Relaxed surfaces of Y4Sb3Te (Pmmm)

Miller indices refer to the conventional cell with roughly a = 4.4 Å, b = 6.2 Å, c = 8.8 Å. A slab's termination, or an adsorbate's site, needn't be the most stable one. Unless it was free, the lattice is the bulk crystal's, which may come from another functional.

A (010) slab with SbTeY2 beyond the crystal's formula (Sb7Te3Y10), relaxed in r2SCAN+rVV10:
20
Lattice="4.3646 0 0 0 8.7311 0 0 0 27.6418" pbc="T T F"
Sb 0 0 7.494
Te 0 4.366 7.491
Y 2.182 2.097 7.842
Y 2.182 6.634 7.842
Y 0 0 10.741
Y 0 4.366 10.722
Sb 2.182 2.198 10.773
Sb 2.182 6.533 10.773
Sb 0 0 13.821
Y 2.182 2.115 13.821
Te 0 4.366 13.821
Y 2.182 6.616 13.821
Y 0 0 16.901
Sb 2.182 2.198 16.868
Y 0 4.366 16.92
Sb 2.182 6.533 16.868
Y 2.182 2.097 19.8
Y 2.182 6.634 19.8
Sb 0 0 20.148
Te 0 4.366 20.151

A (010) slab with Te2 beyond the crystal's formula (Sb12Te6Y16), relaxed in r2SCAN+rVV10:
34
Lattice="4.3646 0 0 0 17.4623 0 0 0 27.6418" pbc="T T F"
Te 0 4.483 7.547
Te 0 12.979 7.547
Sb 0 8.731 7.572
Y 2.182 6.561 7.763
Y 2.182 10.901 7.763
Y 0 4.271 10.527
Y 0 13.191 10.527
Sb 2.182 2.131 10.704
Y 0 8.731 10.684
Sb 2.182 15.332 10.704
Y 0 0 10.826
Sb 2.182 6.513 10.785
Sb 2.182 10.949 10.785
Sb 0 0 13.821
Y 2.182 2.147 13.821
Te 0 4.37 13.821
Y 2.182 6.598 13.821
Sb 0 8.731 13.821
Y 2.182 10.865 13.821
Te 0 13.093 13.821
Y 2.182 15.315 13.821
Y 0 0 16.816
Sb 2.182 2.131 16.938
Sb 2.182 6.513 16.857
Sb 2.182 10.949 16.857
Sb 2.182 15.332 16.938
Y 0 8.731 16.958
Y 0 4.271 17.115
Y 0 13.191 17.115
Y 2.182 6.561 19.879
Y 2.182 10.901 19.879
Te 0 4.483 20.095
Sb 0 8.731 20.07
Te 0 12.979 20.095
